Relaxed structures: Pnma Na2S5(011) on P2/c InTaO4(110)

1 cell of Na2S5(011) on 3 of InTaO4(110), with [100] along [1-10]; the film is strained by +0.5% and −1.0% in the plane and +0.3% along its normal. The learned potential PET-MAD placed the film on the substrate, for up to three pairs of terminations. DFT then relaxed up to 6 Å on each side of the interface, with the rest of the substrate held and the rest of the film rigid, and the same atoms of each slab alone.

The interface (30 In, 32 Na, 120 O, 80 S and 30 Ta atoms), relaxed in r2SCAN+rVV10:
292
Lattice="-0.1122 7.5374 0 -15.4862 0 0 0 0 56" pbc="T T F"
O -14.136 1.103 7.185
O -8.974 1.103 7.185
O -3.812 1.103 7.185
O -13.677 4.595 7.242
O -8.515 4.595 7.242
O -3.353 4.595 7.242
In -13.888 6.629 7.823
In -8.726 6.629 7.823
In -3.564 6.629 7.823
Ta -14.158 2.865 7.907
Ta -8.996 2.865 7.907
Ta -3.834 2.865 7.907
O -10.716 3.23 8.326
O -5.554 3.23 8.326
O -0.392 3.23 8.326
O -12.036 7.229 8.455
O -6.874 7.229 8.455
O -1.712 7.229 8.455
O -13.279 2.599 9.532
O -8.117 2.599 9.532
O -2.955 2.599 9.532
O -14.911 6.267 9.631
O -9.749 6.267 9.631
O -4.587 6.267 9.631
Ta -11.433 7.185 10.19
Ta -6.271 7.185 10.19
Ta -1.109 7.185 10.19
In -11.435 3.436 10.254
In -6.273 3.436 10.254
In -1.111 3.436 10.254
O -10.599 1.384 10.436
O -5.437 1.384 10.436
O -0.275 1.384 10.436
O -12.371 5.309 10.462
O -7.209 5.309 10.462
O -2.047 5.309 10.462
O -12.985 0.034 11.235
O -7.823 0.034 11.235
O -2.661 0.034 11.235
O -14.802 3.963 11.303
O -9.64 3.963 11.303
O -4.478 3.963 11.303
In -13.999 1.865 11.515
In -8.837 1.865 11.515
In -3.675 1.865 11.515
Ta -14.023 5.675 11.497
Ta -8.861 5.675 11.497
Ta -3.699 5.675 11.497
O -10.495 6.632 12.034
O -5.333 6.632 12.034
O -0.171 6.632 12.034
O -12.233 2.865 12.199
O -7.07 2.865 12.199
O -1.909 2.865 12.199
O -13.277 5.548 13.227
O -8.115 5.548 13.227
O -2.953 5.548 13.227
O -14.968 1.784 13.385
O -9.806 1.784 13.385
O -4.644 1.784 13.385
Ta -11.446 2.767 13.918
Ta -6.284 2.767 13.918
Ta -1.122 2.767 13.918
In -11.502 6.556 13.901
In -6.34 6.556 13.901
In -1.178 6.556 13.901
O -12.387 0.878 14.142
O -7.225 0.878 14.142
O -2.063 0.878 14.142
O -10.696 4.492 14.11
O -5.534 4.492 14.11
O -0.372 4.492 14.11
O -13.087 3.117 14.979
O -7.925 3.117 14.979
O -2.763 3.117 14.979
O -14.89 7.04 15.012
O -9.728 7.04 15.012
O -4.566 7.04 15.012
Ta -14.027 1.229 15.204
Ta -8.865 1.229 15.204
Ta -3.703 1.229 15.204
In -14.083 4.977 15.221
In -8.921 4.977 15.221
In -3.759 4.977 15.221
O -10.506 2.212 15.736
O -5.344 2.212 15.736
O -0.181 2.212 15.736
O -12.309 5.985 15.894
O -7.147 5.985 15.894
O -1.985 5.985 15.894
O -13.277 1.113 16.936
O -8.115 1.113 16.936
O -2.953 1.113 16.936
O -15.08 4.886 17.094
O -9.918 4.886 17.094
O -4.756 4.886 17.094
In -11.502 2.121 17.61
In -6.34 2.121 17.61
In -1.178 2.121 17.61
Ta -11.559 5.87 17.627
Ta -6.396 5.87 17.627
Ta -1.234 5.87 17.627
O -10.696 0.058 17.819
O -5.534 0.058 17.819
O -0.372 0.058 17.819
O -12.499 3.981 17.852
O -7.337 3.981 17.852
O -2.175 3.981 17.852
O -14.89 2.606 18.721
O -9.728 2.606 18.721
O -4.566 2.606 18.721
O -13.199 6.22 18.689
O -8.037 6.22 18.689
O -2.875 6.22 18.689
In -14.084 0.543 18.93
In -8.921 0.543 18.93
In -3.759 0.543 18.93
Ta -14.14 4.332 18.913
Ta -8.977 4.332 18.913
Ta -3.816 4.332 18.913
O -10.618 5.315 19.446
O -5.456 5.315 19.446
O -0.294 5.315 19.446
O -12.309 1.551 19.604
O -7.147 1.551 19.604
O -1.985 1.551 19.604
O -13.37 4.224 20.635
O -8.223 4.226 20.636
O -3.025 4.22 20.615
O -9.938 0.444 20.816
O -15.091 0.451 20.819
O -4.774 0.472 20.809
Ta -11.557 1.402 21.335
Ta -6.417 1.415 21.348
Ta -1.256 1.416 21.334
In -11.584 5.205 21.325
In -6.446 5.225 21.307
In -1.271 5.27 21.286
O -10.78 3.11 21.541
O -5.636 3.126 21.509
O -0.481 3.14 21.534
O -12.608 7.049 21.607
O -7.458 7.065 21.58
O -2.296 7.094 21.566
O -13.21 1.77 22.398
O -8.073 1.786 22.375
O -2.879 1.788 22.396
O -14.995 5.723 22.422
O -4.681 5.712 22.395
In -3.831 3.657 22.54
O -9.846 5.709 22.451
In -14.196 3.639 22.589
In -9 3.665 22.623
Ta -14.254 7.449 22.65
Ta -9.075 7.44 22.684
Ta -3.969 7.444 22.66
O -10.676 0.796 23.241
O -5.521 0.818 23.246
O -0.321 0.868 23.216
O -2.04 4.656 23.206
O -12.356 4.456 23.276
O -7.178 4.544 23.258
O -13.644 7.341 24.417
O -8.413 7.42 24.39
O -3.258 7.36 24.351
O -4.511 3.776 24.465
O -9.763 3.805 24.562
O -14.915 3.907 24.559
Ta -1.198 4.348 24.833
Ta -11.527 4.067 24.908
Ta -6.227 4.238 24.851
In -1.396 0.646 25.004
In -11.655 0.373 25.066
In -6.484 0.514 25.204
O -1.869 2.74 25.47
O -12.063 2.408 25.616
O -6.834 2.617 25.584
O -6.159 5.934 25.622
O -1.062 6 25.738
O -11.814 5.695 25.805
Na -14.194 5.881 26.15
S -10.091 0.336 27.246
S -0.471 1.317 27.384
S -8.536 6.561 27.394
S -2.483 0.289 27.536
S -6.886 0.298 27.835
S -14.47 0.291 28.26
S -11.515 6.976 28.561
S -3.628 1.454 28.732
Na -8.752 2.12 29.218
S -6.7 4.05 29.431
S -14.473 4.267 29.387
Na -1.173 6.252 29.474
Na -5.005 6.246 29.736
Na -12.709 2.106 29.795
Na -1.129 2.622 30.038
Na -8.874 5.702 30.098
S -10.728 0.181 30.359
S -3.124 0.704 30.589
S -10.692 3.818 30.945
S -6.56 2.756 31.031
S -2.963 4.529 30.976
S -14.303 5.554 30.998
S -0.071 1.197 32.344
S -9.674 2.632 32.298
S -1.906 5.686 32.326
S -7.89 7.188 32.348
Na -4.003 2.388 32.522
Na -11.749 6.014 32.456
S -13.643 1.949 32.581
S -7.79 3.434 32.573
S -15.504 4.866 32.553
S -5.993 6.381 32.55
S -1.3 2.002 33.828
S -9.135 6.399 33.822
S -4.863 0.023 33.9
S -12.633 0.731 33.909
S -4.561 3.783 34.816
S -12.335 4.509 34.808
Na -6.784 1.88 34.895
Na -14.61 6.435 34.906
Na -10.583 2.285 35.145
Na -2.894 6.051 35.147
Na -14.384 2.688 35.396
Na -6.651 5.671 35.382
S -8.834 0.059 35.486
S -1.106 0.771 35.472
S -8.526 3.844 36.373
S -0.815 4.538 36.391
S -4.378 2.553 36.461
S -12.138 5.709 36.47
S -13.427 1.218 37.697
S -7.533 2.626 37.699
S -15.299 5.784 37.688
S -5.761 7.14 37.699
Na -1.779 2.277 37.815
Na -9.572 6.054 37.819
S -11.508 1.956 37.94
S -5.605 3.347 37.941
S -13.391 4.977 37.941
S -3.856 6.325 37.943
S -2.736 0.023 39.247
S -14.66 2.002 39.176
S -7.008 6.399 39.169
S -10.506 0.731 39.257
Na -4.657 1.88 40.243
S -2.435 3.783 40.163
S -10.209 4.509 40.156
Na -12.483 6.435 40.253
Na -8.456 2.285 40.493
Na -0.767 6.051 40.494
Na -12.257 2.688 40.743
Na -4.525 5.671 40.729
S -6.707 0.059 40.834
S -14.465 0.771 40.819
S -6.399 3.844 41.721
S -14.174 4.538 41.738
S -2.251 2.553 41.808
S -10.012 5.709 41.818
S -11.321 1.185 43.031
S -5.408 2.597 43.03
S -13.166 5.759 43.05
S -3.652 7.126 43.021
Na -15.195 2.283 43.212
Na -7.453 6.055 43.186
S -9.419 1.98 43.251
S -3.485 3.335 43.291
S -11.249 4.982 43.307
S -1.742 6.378 43.315
S -12.555 1.925 44.524
S -4.923 6.355 44.492
S -8.409 0.788 44.597
S -0.707 0.051 44.713
S -8.084 4.566 45.569
Na -2.702 1.902 45.674
S -0.405 3.799 45.652
Na -14.175 6.03 45.713
Na -10.268 6.428 45.657
Na -6.341 2.332 45.786
Na -10.108 2.724 45.996
S -4.708 0.01 46.147
S -12.313 0.71 46.189
Na -2.597 5.682 46.166
S -12.042 4.615 46.931
S -4.363 3.763 47.115
S -0.389 2.569 47.306
S -7.93 5.636 47.337
Na -13.22 2.522 47.999
S -11.107 5.602 48.5
S -3.46 2.696 48.603
S -9.213 4.79 48.701
S -1.558 3.409 48.834

The strained slab of Pnma Na2S5(011) alone (32 Na and 80 S atoms), relaxed in r2SCAN+rVV10:
112
Lattice="-0.1122 7.5374 0 -15.4862 0 0 0 0 35.84" pbc="T T F"
S -9.839 7.187 6.934
S -2.174 0.931 7.081
S -0.3 1.788 7.217
S -7.95 6.471 7.188
Na -13.659 6.304 7.693
S -3.447 1.811 8.435
S -11.027 6.314 8.434
S -6.953 0.024 8.691
S -14.797 0.845 8.793
Na -8.802 1.914 9.52
S -6.646 3.809 9.606
S -14.497 4.493 9.569
Na -1.315 6.486 9.697
Na -12.704 2.279 10.02
Na -5.064 6.101 9.955
S -10.95 0.035 10.085
Na -1.117 2.669 10.087
Na -8.688 5.676 10.07
S -3.238 0.777 10.227
S -10.616 3.826 11.067
S -2.955 4.536 11.125
S -14.322 5.765 11.203
S -6.526 2.601 11.257
S -0.117 1.243 12.442
S -9.668 2.574 12.423
S -7.938 7.146 12.445
S -1.95 5.746 12.462
Na -11.693 6.053 12.517
Na -3.958 2.279 12.555
S -13.686 1.99 12.728
S -7.776 3.356 12.74
S -15.528 4.977 12.698
S -6.046 6.33 12.699
S -1.343 1.997 13.934
S -9.178 6.394 13.928
S -4.905 0.018 14.006
S -12.676 0.727 14.015
S -4.604 3.778 14.922
S -12.378 4.504 14.914
Na -6.827 1.875 15.001
Na -14.653 6.43 15.011
Na -10.626 2.281 15.251
Na -2.937 6.046 15.253
Na -14.427 2.683 15.502
Na -6.694 5.666 15.488
S -8.877 0.055 15.593
S -1.149 0.766 15.578
S -8.568 3.839 16.479
S -0.857 4.533 16.497
S -4.421 2.548 16.567
S -12.181 5.704 16.576
S -13.47 1.213 17.803
S -7.576 2.621 17.805
S -15.341 5.779 17.794
S -5.804 7.135 17.805
Na -1.822 2.273 17.921
Na -9.615 6.049 17.925
S -11.551 1.951 18.046
S -5.647 3.343 18.047
S -13.434 4.973 18.047
S -3.898 6.32 18.049
S -14.702 1.997 19.282
S -7.051 6.394 19.276
S -2.779 0.018 19.353
S -10.549 0.727 19.363
Na -4.7 1.875 20.349
S -2.477 3.778 20.27
S -10.251 4.504 20.262
Na -12.526 6.43 20.359
Na -8.499 2.281 20.599
Na -0.81 6.046 20.6
Na -12.3 2.683 20.849
Na -4.567 5.666 20.835
S -6.75 0.055 20.94
S -14.508 0.766 20.925
S -6.442 3.839 21.827
S -14.217 4.533 21.844
S -2.294 2.548 21.914
S -10.054 5.704 21.924
S -11.364 1.18 23.137
S -5.45 2.592 23.136
S -3.695 7.121 23.127
S -13.209 5.754 23.156
Na -15.238 2.278 23.318
Na -7.496 6.051 23.292
S -9.462 1.975 23.357
S -3.528 3.33 23.397
S -11.292 4.977 23.413
S -1.785 6.373 23.421
S -12.598 1.921 24.63
S -4.965 6.351 24.598
S -8.452 0.783 24.703
S -0.749 0.046 24.819
S -8.127 4.562 25.675
Na -2.745 1.898 25.78
S -0.448 3.794 25.758
Na -14.218 6.025 25.819
Na -10.311 6.424 25.764
Na -6.384 2.327 25.892
Na -10.151 2.719 26.102
S -4.751 0.006 26.253
S -12.355 0.706 26.295
Na -2.64 5.677 26.273
S -12.085 4.61 27.037
S -4.406 3.758 27.221
S -0.431 2.564 27.412
S -7.973 5.631 27.443
Na -13.263 2.517 28.105
S -11.149 5.597 28.606
S -3.503 2.691 28.709
S -9.255 4.785 28.807
S -1.601 3.404 28.94
